Relaxed structures from a DFT study of interstitial N in HfZrO4 (P21)

They can include metastable forms and reference structures, such as a clean host or a free molecule. Learned potentials proposed many of the starting structures, and made any amorphous part.

A periodic cell (Hf16NO64Zr16, charge +2, net moment 1 μB), relaxed in DD-RSH-CAM:
97
Lattice="-0.0046 0 10.5321 10.0993 0 5.2652 -0.0023 10.1551 5.266" pbc="T T T"
O 2.133 0.014 2.145
Zr 1.056 2.821 2.535
N 2.239 1.054 2.908
O 2.808 3.391 3.441
O 0.17 6.383 3.833
O 5.177 1.263 3.888
O 0.106 1.359 3.874
O 0.124 3.894 4.067
O 2.645 0.715 4.159
O 2.855 5.846 4.522
O 7.92 0.739 4.56
Hf 3.927 2.643 5.135
Hf 1.207 5.106 5.446
Hf 6.257 0.01 5.483
O 2.171 8.288 5.899
O 2.201 3.29 5.984
O 7.224 3.266 5.961
O 4.84 1.268 6.442
O 4.893 6.311 6.429
O 10.09 1.33 6.485
O 4.867 3.801 6.668
O 2.206 0.767 7.058
O 7.243 5.785 7.13
O 7.27 0.78 7.172
O 2.194 5.806 7.176
Zr 1.177 2.55 7.727
Zr 6.238 2.554 7.742
Zr 6.319 7.513 7.707
Zr 1.244 7.645 7.7
Zr 4.21 9.931 8.033
Zr 8.939 0.023 8.052
Zr 3.866 5.085 8.067
Zr 8.891 5.149 8.079
O 2.842 3.271 8.634
O 7.893 3.318 8.626
O 3.041 8.169 8.579
O 7.939 8.318 8.596
O 0.156 1.26 9.084
O 5.194 1.267 9.09
O 5.243 6.32 9.097
O 0.196 6.361 9.073
O 0.167 3.808 9.325
O 5.211 3.795 9.328
O 0.2 8.918 9.294
O 5.321 8.861 9.336
O 7.887 0.769 9.812
O 2.873 5.776 9.839
O 7.876 5.849 9.801
O 2.806 0.75 9.854
Hf 3.843 2.536 10.366
Hf 8.885 2.561 10.371
Hf 3.865 7.561 10.373
Hf 8.914 7.612 10.378
Hf 1.16 5.093 10.66
Hf 6.218 5.058 10.693
Hf 1.026 10.124 10.78
O 2.203 8.406 11.206
O 2.172 3.278 11.318
O 7.218 3.269 11.267
O 7.253 8.385 11.254
O 4.812 1.196 11.734
O 4.885 6.328 11.722
O 9.945 6.364 11.723
O 9.841 1.277 11.766
O 9.936 3.817 11.943
O 9.911 8.91 11.915
O 4.858 3.776 11.96
O 4.888 8.894 11.952
O 2.164 5.819 12.428
O 7.257 5.824 12.418
O 7.144 0.69 12.476
Zr 6.222 2.531 13
Zr 1.185 7.602 12.981
Zr 6.25 7.61 12.987
Zr 8.858 0.002 13.33
Zr 3.852 5.08 13.306
Zr 8.925 5.082 13.303
Zr 3.858 10.146 13.315
O 7.899 3.27 13.883
O 2.845 8.378 13.85
O 7.912 8.4 13.868
O 5.217 6.341 14.338
O 5.221 3.815 14.586
O 0.143 8.894 14.563
O 5.214 8.885 14.574
O 7.905 5.845 15.042
Hf 8.919 2.538 15.621
Hf 3.874 7.573 15.59
Hf 8.924 7.605 15.574
Hf 6.247 5.067 15.919
Hf 1.109 10.102 15.865
Hf 6.245 10.128 15.91
O 7.295 8.359 16.491
O 9.931 6.393 16.968
O 9.832 3.902 17.182
O 4.974 8.788 17.166
O 9.926 8.911 17.205

A periodic cell (Hf16NO64Zr16, charge +1), relaxed in DD-RSH-CAM:
97
Lattice="-0.0046 0 10.5321 10.0993 0 5.2652 -0.0023 10.1551 5.266" pbc="T T T"
Zr 1.085 2.766 2.563
N 2.473 1.117 2.829
O 2.789 3.45 3.466
O 0.167 6.374 3.824
O 0.112 1.342 3.857
O 5.2 1.278 3.875
O 0.122 3.877 4.079
O 2.638 0.772 4.235
O 2.856 5.863 4.532
O 7.922 0.738 4.558
Hf 3.911 2.617 5.108
Hf 1.212 5.1 5.445
Hf 6.241 0.006 5.452
O 2.145 8.254 5.891
O 2.201 3.287 5.993
O 7.232 3.272 5.963
O 4.839 1.264 6.432
O 4.885 6.318 6.438
O 10.07 1.313 6.481
O 4.866 3.799 6.674
O 2.201 0.76 7.075
O 7.236 5.803 7.145
O 7.264 0.772 7.164
O 2.184 5.79 7.186
O 2.079 10.134 7.414
Zr 1.179 2.547 7.729
Zr 6.233 2.547 7.734
Zr 6.282 7.551 7.71
Zr 1.234 7.652 7.703
Zr 8.941 0.022 8.041
Zr 4.098 9.973 8.012
Zr 3.861 5.084 8.071
Zr 8.893 5.132 8.069
O 2.845 3.263 8.635
O 7.889 3.309 8.619
O 3.017 8.136 8.58
O 7.925 8.326 8.597
O 0.162 1.261 9.086
O 5.191 1.268 9.072
O 5.245 6.322 9.099
O 0.192 6.359 9.079
O 0.17 3.807 9.332
O 5.213 3.797 9.335
O 0.18 8.911 9.3
O 5.279 8.876 9.337
O 7.885 0.768 9.801
O 2.88 5.757 9.849
O 7.883 5.835 9.804
O 2.816 0.741 9.872
Hf 3.851 2.537 10.373
Hf 8.884 2.553 10.367
Hf 3.868 7.567 10.367
Hf 8.912 7.608 10.37
Hf 1.167 5.079 10.678
Hf 6.22 5.062 10.696
Hf 1.048 10.137 10.742
O 2.201 8.406 11.202
O 7.239 8.372 11.241
O 2.182 3.271 11.322
O 7.225 3.279 11.262
O 4.87 1.221 11.696
O 9.861 1.276 11.749
O 4.889 6.335 11.724
O 9.941 6.354 11.719
O 9.876 8.889 11.908
O 4.859 3.784 11.971
O 9.934 3.812 11.952
O 4.881 8.896 11.95
O 2.175 5.839 12.428
O 7.257 5.824 12.427
O 7.184 0.702 12.463
Zr 6.223 2.522 13
Zr 1.182 7.613 12.978
Zr 6.247 7.619 12.982
Zr 8.875 0 13.328
Zr 3.855 5.096 13.317
Zr 8.927 5.081 13.308
Zr 3.856 10.15 13.31
O 2.848 8.381 13.849
O 7.903 3.268 13.882
O 7.908 8.392 13.868
O 5.221 6.351 14.349
O 5.215 3.822 14.59
O 0.148 8.892 14.569
O 5.22 8.891 14.56
O 7.903 5.836 15.052
Hf 8.924 2.533 15.625
Hf 3.876 7.591 15.593
Hf 8.921 7.602 15.583
Hf 6.24 5.067 15.935
Hf 1.123 10.092 15.901
Hf 6.242 10.129 15.914
O 7.282 8.354 16.494
O 9.929 6.383 16.971
O 4.94 8.809 17.144
O 9.85 3.878 17.196
O 9.924 8.906 17.205

A periodic cell (Hf16NO64Zr16, net moment 1 μB), relaxed in DD-RSH-CAM:
97
Lattice="-0.0046 0 10.5321 10.0993 0 5.2652 -0.0023 10.1551 5.266" pbc="T T T"
O 2.102 0.574 2.026
Zr 1.129 2.485 2.588
Zr 3.868 -0.001 2.806
O 2.852 3.292 3.272
O 5.225 1.283 3.838
O 0.168 6.365 3.836
O 0.143 1.271 3.882
O 0.166 3.815 4.102
O 7.909 0.81 4.548
O 2.854 5.824 4.525
O 2.836 0.8 4.553
Hf 3.881 2.549 5.092
Hf 6.249 0.012 5.427
Hf 1.188 5.095 5.433
Hf 1.182 0.012 5.452
O 2.208 3.308 5.958
O 7.314 3.341 5.999
O 2.192 8.337 5.963
O 4.892 1.293 6.438
O 9.886 1.285 6.513
O 4.88 6.355 6.451
O 4.905 3.825 6.688
O 2.194 0.751 7.189
O 7.237 0.755 7.173
O 2.192 5.821 7.166
O 7.23 5.823 7.197
Zr 1.205 2.564 7.731
Zr 6.266 2.563 7.708
Zr 1.212 7.65 7.727
Zr 6.233 7.614 7.757
Zr 8.901 0.004 8.057
Zr 3.859 5.072 8.066
Zr 8.915 5.087 8.069
O 2.921 3.218 8.555
O 7.949 3.272 8.609
O 2.872 8.39 8.621
O 7.907 8.394 8.63
O 0.206 1.315 9.139
O 5.271 1.262 9.067
O 0.115 6.423 9.084
O 5.196 6.352 9.102
O 5.283 3.82 9.31
O 0.163 8.919 9.346
O 5.223 8.9 9.345
O 0.205 3.886 9.363
O 2.764 5.974 9.723
O 2.939 0.612 9.812
O 7.902 0.751 9.827
O 7.896 5.846 9.805
Hf 4.002 2.429 10.298
Hf 8.913 2.541 10.395
Hf 3.854 7.626 10.355
Hf 8.925 7.627 10.369
Hf 1.208 0.016 10.736
Hf 6.231 5.074 10.706
Hf 1.077 5.307 10.663
N 2.555 3.816 10.985
O 2.138 2.567 11.224
O 7.281 3.314 11.263
O 2.192 8.407 11.25
O 7.267 8.395 11.255
O 4.907 1.254 11.738
O 4.863 6.345 11.707
O 9.932 6.367 11.721
O 9.94 1.308 11.752
O 4.976 3.813 12.011
O 9.947 3.837 11.98
O 4.893 8.891 11.956
O 9.935 8.896 11.967
O 7.268 0.76 12.447
O 2.174 5.93 12.425
O 7.249 5.854 12.434
Zr 6.264 2.544 13.035
Zr 6.224 7.626 12.995
Zr 1.176 7.668 13.029
Zr 3.845 5.095 13.285
Zr 8.907 5.103 13.314
Zr 3.867 10.139 13.309
Zr 8.928 0.034 13.356
O 7.934 3.315 13.9
O 2.878 8.343 13.866
O 7.882 8.393 13.887
O 5.206 6.351 14.341
O 5.217 3.823 14.618
O 0.175 8.922 14.627
O 5.236 8.881 14.604
O 7.886 5.873 15.075
Hf 8.974 2.576 15.645
Hf 3.87 7.612 15.618
Hf 8.879 7.678 15.619
Hf 6.229 5.09 15.963
Hf 6.245 10.13 15.977
O 7.236 8.378 16.538
O 9.842 6.438 17.024
O 10.059 3.861 17.239
O 4.879 8.883 17.241
O 9.929 8.942 17.243

A periodic cell (Hf16NO64Zr16, charge -1), relaxed in DD-RSH-CAM:
97
Lattice="-0.0046 0 10.5321 10.0993 0 5.2652 -0.0023 10.1551 5.266" pbc="T T T"
O 2.028 0.403 2.077
Zr 1.165 2.455 2.548
O 2.856 3.28 3.347
O 5.215 1.259 3.84
O 0.164 6.362 3.825
O 0.141 1.249 3.892
O 0.145 3.821 4.109
O 7.894 0.78 4.548
O 2.85 5.793 4.524
O 2.839 0.77 4.554
Hf 3.877 2.53 5.093
Hf 1.172 0.002 5.441
Hf 1.189 5.071 5.435
O 2.174 8.285 5.933
O 2.201 3.282 5.979
O 7.29 3.3 5.997
O 4.876 1.263 6.448
O 4.882 6.329 6.432
O 9.799 1.237 6.537
O 4.893 3.799 6.686
O 2.181 0.727 7.196
O 7.2 0.709 7.193
O 2.188 5.794 7.174
O 7.234 5.802 7.183
Zr 1.199 2.545 7.744
Zr 6.244 2.533 7.727
Zr 1.209 7.65 7.699
Zr 6.236 7.592 7.735
Zr 3.864 5.056 8.066
Zr 8.919 5.067 8.066
Zr 3.856 10.115 8.069
O 2.905 3.211 8.583
O 7.929 3.256 8.612
O 2.895 8.317 8.612
O 7.91 8.367 8.619
O 5.246 1.246 9.087
O 0.18 1.294 9.136
O 5.204 6.343 9.082
O 0.139 6.388 9.081
O 5.262 3.816 9.309
O 0.166 8.892 9.333
O 5.22 8.883 9.335
O 0.205 3.85 9.355
O 2.969 0.504 9.81
O 7.889 0.734 9.822
O 7.894 5.828 9.803
O 2.801 5.904 9.752
Hf 3.91 2.412 10.33
Hf 8.919 2.522 10.383
Hf 3.858 7.597 10.355
Hf 8.936 7.618 10.363
Hf 1.206 0.054 10.742
Hf 6.236 5.041 10.694
Hf 1.112 5.227 10.662
Hf 6.239 10.143 10.698
O 2.486 3.787 11.167
O 2.192 8.398 11.229
O 7.257 8.363 11.239
N 2.141 2.392 11.304
O 7.281 3.286 11.261
O 4.896 1.219 11.744
O 4.875 6.312 11.687
O 9.931 6.342 11.715
O 9.93 1.288 11.755
O 4.89 8.856 11.945
O 9.911 8.867 11.941
O 4.969 3.781 12.002
O 9.946 3.814 11.985
O 7.258 0.73 12.443
O 7.254 5.819 12.433
O 2.177 5.935 12.424
Zr 6.255 2.517 13.03
Zr 6.224 7.586 12.988
Zr 1.174 7.655 13.012
Zr 3.814 5.04 13.261
Zr 8.912 5.079 13.317
Zr 3.869 10.11 13.305
Zr 8.899 10.14 13.323
Zr 8.922 0.012 13.352
O 2.893 8.293 13.835
O 7.931 3.288 13.902
O 7.892 8.344 13.874
O 5.194 6.311 14.32
O 5.227 3.788 14.616
O 5.249 8.847 14.588
O 0.181 8.92 14.616
O 7.888 5.84 15.074
Hf 3.859 7.585 15.595
Hf 8.893 7.641 15.61
Hf 8.971 2.553 15.66
Hf 6.225 5.057 15.95
Hf 6.226 10.116 15.966
O 7.24 8.355 16.521
O 9.867 6.401 17.002
O 10.008 3.836 17.226
O 4.873 8.853 17.226
O 9.92 8.921 17.225

A periodic cell (Hf16NO64Zr16, charge -3), relaxed in DD-RSH-CAM:
97
Lattice="-0.0046 0 10.5321 10.0993 0 5.2652 -0.0023 10.1551 5.266" pbc="T T T"
Zr 1.304 2.587 2.37
O 2.83 3.42 3.426
O 5.155 1.283 3.76
O 0.197 1.369 3.837
O 0.174 6.411 3.822
O 0.141 3.911 4.122
O 2.814 0.793 4.505
O 7.877 0.816 4.54
O 2.888 5.848 4.552
Hf 3.891 2.546 5.066
Hf 1.145 0.038 5.401
Hf 1.238 5.096 5.453
O 2.189 8.217 5.872
O 2.233 3.301 5.993
O 7.275 3.317 6.003
O 4.906 1.282 6.399
O 9.964 1.298 6.47
O 4.902 6.376 6.462
O 4.901 3.815 6.737
O 2.193 0.773 7.115
O 7.28 0.736 7.17
O 2.211 5.767 7.212
O 7.254 5.864 7.19
Zr 1.208 2.558 7.743
Zr 1.194 7.672 7.719
O 1.522 9.704 7.699
Zr 6.241 2.527 7.769
Zr 6.188 7.672 7.752
Zr 3.858 0.002 8.003
Zr 9.023 0.023 8.044
Zr 3.609 10.093 8.014
Zr 3.872 5.053 8.131
Zr 8.921 5.109 8.081
O 7.91 3.315 8.616
O 3.016 8.113 8.592
O 7.905 8.392 8.62
O 2.854 3.251 8.664
O 5.184 1.246 9.013
O 0.132 1.37 9.075
O 5.253 6.339 9.112
O 0.148 6.418 9.099
O 5.241 8.898 9.326
O 5.235 3.793 9.38
O 0.184 3.886 9.363
O 0.026 8.918 9.452
O 2.8 0.641 9.666
O 7.92 0.817 9.765
O 2.866 5.838 9.837
O 7.903 5.825 9.82
Hf 8.958 2.584 10.35
Hf 8.925 7.634 10.339
Hf 3.894 7.606 10.37
Hf 3.71 2.36 10.492
Hf 6.294 0.007 10.633
Hf 6.233 5.032 10.705
Hf 1.167 5.188 10.704
Hf 6.239 10.153 10.666
O 7.198 8.349 11.206
O 2.2 8.425 11.198
O 7.332 3.348 11.279
O 2.271 3.614 11.274
O 5.176 1.377 11.549
O 9.936 1.309 11.707
O 4.897 6.337 11.718
O 9.964 6.349 11.71
O 9.732 8.821 11.864
O 4.883 8.892 11.93
N 2.659 1.318 12.036
O 9.974 3.829 11.995
O 4.944 3.824 12.06
O 7.324 0.728 12.433
O 7.279 5.864 12.45
O 2.201 5.952 12.459
Zr 6.259 2.496 13.001
Zr 6.255 7.639 12.975
Zr 1.187 7.693 13.025
Zr 3.862 5.104 13.307
Zr 8.934 5.099 13.317
Zr 8.963 0.039 13.357
O 2.919 8.335 13.823
O 7.93 3.316 13.897
O 7.871 8.392 13.898
O 5.238 6.356 14.353
O 5.25 8.896 14.565
O 0.202 8.954 14.613
O 5.235 3.824 14.653
O 7.895 5.832 15.086
Hf 8.944 2.576 15.627
Hf 3.922 7.614 15.594
Hf 8.863 7.614 15.657
Hf 6.239 5.074 15.997
Hf 1.282 10.101 16.19
O 7.223 8.375 16.537
O 9.909 6.414 17.017
O 9.944 3.857 17.221
O 4.836 8.945 17.185
O 9.937 8.939 17.261

A periodic cell (Hf16NO64Zr16, charge -2, net moment 1 μB), relaxed in DD-RSH-CAM:
97
Lattice="-0.0046 0 10.5321 10.0993 0 5.2652 -0.0023 10.1551 5.266" pbc="T T T"
Zr 1.207 2.637 2.442
O 2.821 3.406 3.415
O 5.171 1.278 3.781
O 0.179 1.37 3.849
O 0.174 6.408 3.823
O 0.148 3.898 4.108
O 2.836 0.777 4.536
O 7.885 0.806 4.537
O 2.879 5.852 4.548
Hf 3.878 2.544 5.074
Hf 1.159 0.036 5.411
Hf 6.24 0.003 5.404
Hf 1.226 5.11 5.455
O 2.183 8.249 5.866
O 2.226 3.315 5.996
O 7.274 3.317 5.994
O 4.9 1.287 6.414
O 9.949 1.316 6.476
O 4.899 6.371 6.455
O 4.91 3.823 6.738
O 2.189 0.774 7.133
O 7.272 0.746 7.166
O 2.207 5.811 7.203
O 7.251 5.862 7.183
Zr 1.198 2.559 7.74
Zr 1.203 7.713 7.705
Zr 6.208 7.659 7.745
O 1.587 9.823 7.652
Zr 6.248 2.532 7.753
Zr 3.862 0.011 8.011
Zr 8.998 0.034 8.041
Zr 3.701 10.084 8.041
Zr 3.865 5.08 8.101
Zr 8.914 5.127 8.08
O 2.858 3.273 8.634
O 7.901 3.326 8.621
O 3.004 8.139 8.605
O 7.915 8.39 8.612
O 5.201 1.262 9.03
O 0.148 1.347 9.093
O 5.257 6.333 9.107
O 0.169 6.421 9.094
O 5.246 8.894 9.328
O 5.199 3.788 9.401
O 0.179 3.878 9.355
O 0.082 8.921 9.399
O 2.825 0.709 9.693
O 7.913 0.811 9.774
O 2.879 5.82 9.842
O 7.902 5.835 9.819
Hf 8.93 7.644 10.345
Hf 3.79 2.453 10.414
Hf 8.94 2.583 10.362
Hf 3.895 7.603 10.378
Hf 6.279 0.01 10.65
Hf 6.235 5.051 10.708
Hf 1.179 5.165 10.698
O 2.204 8.414 11.207
O 7.211 8.359 11.213
O 7.296 3.332 11.271
O 2.245 3.511 11.255
O 5.073 1.337 11.597
O 9.932 1.311 11.717
O 4.899 6.34 11.725
O 9.958 6.367 11.713
O 4.888 8.896 11.935
O 9.766 8.851 11.863
O 4.914 3.814 12.035
O 9.961 3.836 11.985
N 2.578 1.27 12.145
O 7.3 0.744 12.431
O 7.272 5.857 12.446
O 2.2 5.918 12.452
Zr 6.249 2.51 13.003
Zr 6.258 7.641 12.98
Zr 1.19 7.683 13.012
Zr 8.953 0.037 13.345
Zr 3.862 5.101 13.318
Zr 8.941 5.116 13.32
O 2.91 8.354 13.829
O 7.921 3.318 13.889
O 7.889 8.398 13.887
O 5.238 6.359 14.355
O 5.224 3.823 14.641
O 5.247 8.904 14.572
O 0.201 8.952 14.597
O 7.902 5.845 15.081
Hf 8.934 2.573 15.617
Hf 3.913 7.615 15.595
Hf 8.89 7.627 15.638
Hf 6.239 5.078 15.983
Hf 1.257 10.131 16.114
O 7.239 8.382 16.527
O 9.92 6.413 17.004
O 9.933 3.873 17.227
O 4.851 8.922 17.192
O 9.937 8.937 17.238

A periodic cell (Hf16NO64Zr16, charge +2, atomic moments summing to 0.8 μB), relaxed in r2SCAN:
97
Lattice="-0.0046 0 10.5321 10.0993 0 5.2652 -0.0023 10.1551 5.266" pbc="T T T"
O 1.966 0.512 1.977
Zr 0.834 2.343 2.513
Zr 3.807 0.052 2.829
O 2.972 2.495 3.118
O 0.096 1.184 3.942
O 5.258 1.304 3.913
O 0.201 6.326 3.867
O 0.25 3.759 4.065
O 2.872 5.808 4.513
O 7.902 0.756 4.57
O 2.885 0.65 4.663
Hf 3.939 2.496 5.2
Hf 6.222 0.011 5.421
Hf 1.192 5.09 5.436
O 2.23 3.27 5.918
O 7.22 3.265 5.943
O 2.167 8.307 5.929
O 4.872 1.288 6.518
O 9.796 1.255 6.475
O 4.849 6.354 6.48
O 4.87 3.808 6.687
O 2.153 0.72 7.234
O 7.168 0.661 7.218
O 2.163 5.778 7.181
O 7.204 5.77 7.197
Zr 1.18 2.549 7.745
Zr 6.286 2.557 7.729
Zr 1.175 7.65 7.723
Zr 6.21 7.639 7.752
Zr 3.861 0.005 8.086
Zr 3.869 5.108 8.075
Zr 8.925 5.081 8.064
O 8.043 3.184 8.57
O 2.889 8.312 8.601
O 7.925 8.323 8.623
O 2.871 3.271 8.727
O 0.174 1.288 9.147
O 5.243 1.299 9.155
O 0.192 6.359 9.154
O 5.229 6.366 9.15
O 0.237 3.817 9.346
O 5.332 3.829 9.286
O 5.226 8.918 9.321
O 0.178 8.861 9.356
O 2.854 5.817 9.839
O 7.933 5.794 9.82
O 7.861 0.729 9.863
O 2.847 0.778 9.885
Hf 4.035 2.526 10.284
Hf 3.849 7.667 10.345
Hf 8.907 2.529 10.421
Hf 8.934 7.613 10.366
Hf 6.247 5.12 10.697
Hf 1.113 5.192 10.669
Hf 1.16 10.125 10.745
Hf 6.21 0.004 10.754
O 7.243 3.294 11.228
O 2.175 8.365 11.248
O 7.251 8.368 11.228
O 2.394 3.23 11.6
O 9.906 6.345 11.742
O 4.895 6.449 11.727
O 4.823 1.311 11.778
O 9.899 1.277 11.771
O 9.929 3.813 11.943
O 4.911 3.901 11.894
O 4.849 8.934 11.926
O 9.877 8.87 11.928
O 2.193 5.901 12.371
O 7.19 0.748 12.48
O 7.21 5.822 12.454
N 2.801 3.572 12.892
Zr 6.201 2.583 13.014
Zr 1.181 7.639 13.021
Zr 6.239 7.704 12.98
Zr 8.896 0.013 13.346
Zr 8.91 5.111 13.325
Zr 3.968 5.367 13.275
Zr 8.836 10.073 13.36
O 7.915 3.284 13.874
O 2.921 8.313 13.879
O 7.94 8.284 13.908
O 5.322 6.439 14.445
O 5.065 3.871 14.566
O 0.179 8.879 14.596
O 5.238 8.938 14.611
O 7.924 5.787 15.127
Hf 8.901 2.566 15.581
Hf 3.892 7.649 15.666
Hf 8.901 7.62 15.668
Hf 6.209 5.089 15.974
Hf 1.163 10.115 15.957
O 7.226 8.371 16.523
O 9.888 6.363 17.022
O 9.954 3.813 17.143
O 4.825 8.913 17.222
O 9.9 8.889 17.222

A periodic cell (Hf16NO64Zr16, atomic moments summing to 0.7 μB), relaxed in r2SCAN:
97
Lattice="-0.0046 0 10.5321 10.0993 0 5.2652 -0.0023 10.1551 5.266" pbc="T T T"
O 2.157 0.708 2.004
Zr 1.199 2.564 2.516
O 2.904 3.366 3.354
O 0.084 1.272 3.821
O 5.098 1.329 3.855
O 0.17 6.36 3.876
O 0.207 3.814 4.085
O 2.927 0.003 4.598
O 7.841 0.79 4.557
O 2.863 5.855 4.573
N 2.506 1.281 4.818
Hf 3.966 2.781 5.124
Hf 6.154 0.056 5.416
Hf 1.179 5.108 5.448
O 7.251 3.318 5.964
O 2.268 3.43 6.048
O 2.2 8.401 5.954
O 4.805 1.357 6.446
O 9.9 1.287 6.455
O 4.854 6.393 6.465
O 4.916 3.901 6.691
O 2.085 0.638 7.242
O 7.161 0.74 7.176
O 2.132 5.82 7.196
O 7.221 5.819 7.194
Zr 1.183 2.549 7.725
Zr 6.231 2.587 7.746
Zr 1.172 7.634 7.725
Zr 6.243 7.64 7.738
Zr 3.921 10.113 7.945
Zr 8.875 0.019 8.025
Zr 3.843 0.047 8.065
Zr 3.84 5.137 8.074
Zr 8.923 5.098 8.069
O 2.976 8.158 8.494
O 2.89 3.25 8.611
O 7.932 3.277 8.616
O 7.948 8.333 8.61
O 0.162 1.291 9.141
O 5.216 1.308 9.116
O 0.182 6.349 9.126
O 5.231 6.371 9.136
O 0.194 3.823 9.334
O 5.237 3.843 9.332
O 0.158 8.876 9.309
O 5.285 8.913 9.275
O 7.873 0.756 9.824
O 7.89 5.838 9.836
O 2.844 0.758 9.859
O 2.862 5.784 9.863
Hf 3.841 7.651 10.331
Hf 8.92 2.549 10.356
Hf 3.865 2.577 10.359
Hf 8.905 7.643 10.369
Hf 1.156 0.026 10.705
Hf 6.221 0.022 10.668
Hf 1.163 5.087 10.718
Hf 6.212 5.104 10.698
Hf 1.036 10.06 10.752
O 2.183 3.267 11.25
O 7.239 3.292 11.235
O 2.088 8.204 11.225
O 7.229 8.414 11.224
O 4.852 1.293 11.704
O 4.84 6.398 11.714
O 9.892 6.372 11.733
O 9.84 1.29 11.758
O 4.858 3.838 11.931
O 9.926 3.82 11.928
O 4.815 8.941 11.893
O 9.902 8.906 11.925
O 7.153 0.695 12.47
O 2.123 5.771 12.483
O 7.196 5.82 12.451
Zr 6.226 2.567 12.995
Zr 1.165 7.621 13.02
Zr 6.209 7.671 12.97
Zr 8.914 5.092 13.311
Zr 3.869 5.15 13.304
Zr 8.881 0.042 13.357
O 7.954 3.246 13.853
O 2.886 8.333 13.857
O 7.913 8.334 13.866
O 5.234 6.411 14.391
O 5.323 3.906 14.556
O 0.175 8.918 14.611
O 5.225 8.936 14.563
O 7.913 5.821 15.085
Hf 8.922 2.567 15.633
Hf 3.866 7.644 15.608
Hf 8.902 7.602 15.616
Hf 6.246 5.15 15.977
O 7.229 8.351 16.474
O 9.876 6.35 17.004
O 4.88 8.899 17.148
O 9.916 3.815 17.222
O 9.846 8.886 17.223
